Relaxed point defects in SnS2 (P63mc)

Each is one defect in a periodic cell, named by the atoms that it adds and removes. Nearby atoms may have rearranged, and its site needn't be the most stable one. Unless it was free, the lattice is the bulk crystal's, which may come from another functional.

One S vacancy (S47Sn24), relaxed in HSE06+D3(BJ):
71
Lattice="0 0 11.4789 10.8845 6.2841 0 -10.8845 6.2841 0" pbc="T T T"
Sn -5.376 5.214 0.038
Sn 5.374 5.214 0.038
Sn -3.652 8.334 0.018
Sn 3.651 8.334 0.018
Sn -3.569 2.065 0.055
Sn 3.568 2.065 0.055
Sn -0.001 1.544 1.113
S -7.276 6.207 1.447
S 7.275 6.207 1.447
S -1.788 9.547 1.374
S 1.787 9.547 1.374
S -3.572 6.263 1.459
S -0.001 6.33 1.464
S 3.571 6.263 1.459
S -5.443 9.402 1.464
S 5.442 9.402 1.464
S -1.906 3.211 1.591
S 1.905 3.211 1.591
S -0.001 2.102 4.294
S -5.432 5.238 4.294
S -1.804 5.243 4.322
S 1.803 5.243 4.322
S 5.431 5.238 4.294
S -9.084 5.254 4.278
S 9.082 5.254 4.278
S -7.249 8.367 4.304
S -3.618 8.376 4.296
S -0.001 8.388 4.296
S 3.617 8.376 4.296
S 7.248 8.367 4.304
Sn -7.255 4.191 5.724
Sn -3.624 4.187 5.749
Sn 3.623 4.187 5.749
Sn 7.254 4.191 5.724
Sn -9.063 7.326 5.747
Sn -5.44 7.327 5.749
Sn 5.439 7.327 5.749
Sn 9.062 7.326 5.747
Sn -0.001 10.483 5.73
Sn -0.001 4.21 5.785
Sn -1.811 7.339 5.757
Sn 1.81 7.339 5.757
S -0.001 0.01 7.183
S -1.813 3.123 7.201
S 1.812 3.123 7.201
S -7.265 6.272 7.193
S -3.634 6.284 7.198
S -0.001 6.309 7.215
S 3.633 6.284 7.198
S 7.263 6.272 7.193
S -5.443 9.424 7.18
S -1.813 9.445 7.182
S 1.812 9.445 7.182
S 5.442 9.424 7.18
S 7.11 4.104 9.945
S 3.773 10.388 9.945
S -1.839 7.345 10.044
S 1.838 7.345 10.044
S -0.001 10.506 10.013
S -3.604 4.146 10.062
S 3.603 4.146 10.062
S -0.001 4.188 10.054
S -5.477 7.297 10.074
S 5.476 7.297 10.074
S -1.672 1.061 10.234
S 1.67 1.061 10.234
Sn -8.876 5.164 11.229
Sn 8.875 5.164 11.229
Sn -1.73 5.177 11.447
Sn 1.729 5.177 11.447
Sn -0.001 8.371 11.454
